Relaxed surfaces of SrSn3Se4 (Cmmm)

Miller indices refer to the conventional cell with roughly a = 12.2 Å, b = 8.6 Å, c = 4.3 Å. A slab's termination, or an adsorbate's site, needn't be the most stable one. Unless it was free, the lattice is the bulk crystal's, which may come from another functional.

A (100) slab (12 Se, 9 Sn and 3 Sr atoms), relaxed in r2SCAN with the first 8 atoms held:
24
Lattice="4.3124 0 0 0 8.6445 0 0 0 30.688" pbc="T T F"
Sr 0 0 13.804
Se 2.156 2.198 13.804
Sn 0 4.322 13.804
Se 2.156 6.447 13.804
Se 0 4.322 16.828
Se 0 0 16.884
Sn 2.156 2.161 16.856
Sn 2.156 6.483 16.856
Sr 0 4.322 7.727
Sn 0 0 7.781
Se 2.156 2.147 7.762
Se 2.156 6.497 7.762
Se 0 0 10.551
Sn 2.156 2.212 10.629
Sn 2.156 6.432 10.629
Se 0 4.322 10.705
Sr 0 4.322 19.99
Se 2.156 2.142 20.09
Se 2.156 6.502 20.09
Sn 0 0 20.171
Se 0 0 22.91
Sn 2.156 2.214 22.886
Sn 2.156 6.43 22.886
Se 0 4.322 23

A (100) slab (12 Se, 9 Sn and 3 Sr atoms), relaxed in r2SCAN with the first 12 atoms held:
24
Lattice="4.3124 0 0 0 8.6445 0 0 0 33.7679" pbc="T T F"
Sn 2.156 2.161 13.832
Se 0 4.322 13.804
Sn 2.156 6.483 13.832
Se 0 0 13.86
Sn 0 0 16.884
Se 2.156 2.125 16.884
Sr 0 4.322 16.884
Se 2.156 6.52 16.884
Se 0 0 19.908
Sn 2.156 2.161 19.936
Sn 2.156 6.483 19.936
Se 0 4.322 19.964
Se 0 7.698 7.767
Sn 2.156 6.053 8.16
Sr 0 0.003 10.672
Se 2.156 2.231 10.937
Sn 0 4.205 10.948
Se 2.156 6.446 10.962
Se 2.156 2.231 22.831
Sn 0 4.205 22.82
Se 2.156 6.446 22.806
Sr 0 0.003 23.096
Sn 2.156 6.053 25.607
Se 0 7.698 26.001

A (021) slab (16 Se, 12 Sn and 4 Sr atoms), relaxed in r2SCAN with the first 16 atoms held:
32
Lattice="8.6336 0 0 0.0022 8.6336 0 0 0 24.6099" pbc="T T F"
Sr 2.174 2.173 10.779
Sn 6.491 2.173 10.779
Se 4.351 4.35 10.804
Se 8.63 4.351 10.779
Sn 2.175 6.49 10.779
Sn 6.492 6.49 10.779
Se 4.353 8.629 10.779
Se 8.632 8.63 10.753
Sr 0.02 0.02 13.831
Sn 4.337 0.02 13.831
Se 6.476 2.198 13.831
Sn 0.021 4.336 13.831
Sn 4.338 4.336 13.831
Se 2.199 6.475 13.831
Se 6.478 6.477 13.806
Se 2.197 2.196 13.857
Se 2.1 2.099 7.786
Sr 4.288 4.287 7.788
Sn 0.08 0.08 7.89
Se 6.436 6.435 7.891
Se 6.576 2.218 7.97
Sn 8.487 4.272 7.981
Se 2.219 6.576 7.97
Sn 4.274 8.486 7.981
Sn 6.555 2.34 16.629
Se 8.61 4.251 16.64
Sn 2.342 6.554 16.629
Se 4.253 8.609 16.64
Sn 2.113 2.113 16.72
Se 4.393 4.392 16.719
Se 0.094 0.094 16.824
Sr 6.541 6.54 16.822

A (110) slab (16 Se, 12 Sn and 4 Sr atoms), relaxed in r2SCAN with the first 12 atoms held:
32
Lattice="7.4794 0 0 0 8.6248 0 0 0 29.5099" pbc="T T F"
Se 4.997 0 13.007
Se 1.214 2.156 13.021
Se 4.997 4.312 13.007
Se 1.214 6.469 13.021
Sn 7.466 0 14.755
Sn 3.726 2.156 14.755
Sn 7.466 4.312 14.755
Sn 3.726 6.469 14.755
Se 2.454 0 16.503
Se 6.238 2.156 16.489
Se 2.454 4.312 16.503
Se 6.238 6.469 16.489
Sn 4.91 0.068 8.032
Sn 1.064 6.479 7.959
Se 3.528 6.598 9.237
Se 0.027 4.521 9.438
Se 7.32 8.517 9.429
Se 3.929 2.059 9.515
Sr 2.524 4.304 11.117
Sr 2.444 0.029 11.21
Sn 6.403 6.338 11.22
Sn 6.057 2.109 11.377
Sn 1.395 6.421 18.133
Sn 1.048 2.025 18.29
Sr 5.007 4.341 18.3
Sr 4.927 8.616 18.393
Se 3.522 6.371 19.995
Se 7.424 0.209 20.072
Se 0.131 4.204 20.081
Se 3.924 2.285 20.273
Sn 2.541 4.38 21.478
Sn 6.387 2.166 21.551

A (221) slab (16 Se, 12 Sn and 4 Sr atoms), relaxed in r2SCAN with the first 12 atoms held:
32
Lattice="7.4794 0 0 2.4839 11.1427 0 0 0 26.3464" pbc="T T F"
Se 3.726 1.676 11.785
Sn 2.498 4.443 11.808
Se 8.749 7.209 11.831
Sr 7.479 10.014 11.808
Sn 1.256 0.54 13.173
Se 7.509 3.336 13.161
Sn 6.238 6.111 13.173
Se 4.966 8.887 13.186
Sr 4.996 2.209 14.538
Se 3.726 5.014 14.515
Sn 2.498 7.78 14.538
Se 8.749 10.547 14.561
Se 2.463 7.949 7.767
Sn 8.772 10.347 7.877
Se 6.448 9.543 9.016
Sr 7.525 6.674 9.067
Sn 2.477 1.21 9.31
Se 1.244 3.837 9.264
Sn 3.591 8.23 10.215
Se 2.663 11.034 10.295
Sn 6.451 3.023 10.557
Se 5.126 5.513 10.619
Sn 5.948 9.414 15.743
Se 2.33 0.887 15.781
Se 7.555 6.595 16.059
Sn 1.243 4.004 16.238
Sn 7.42 0.188 17.028
Se 6.384 2.722 17.188
Se 3.771 8.233 17.152
Sr 4.916 5.414 17.312
Sn 8.954 7.265 18.361
Se 2.285 4.78 18.699
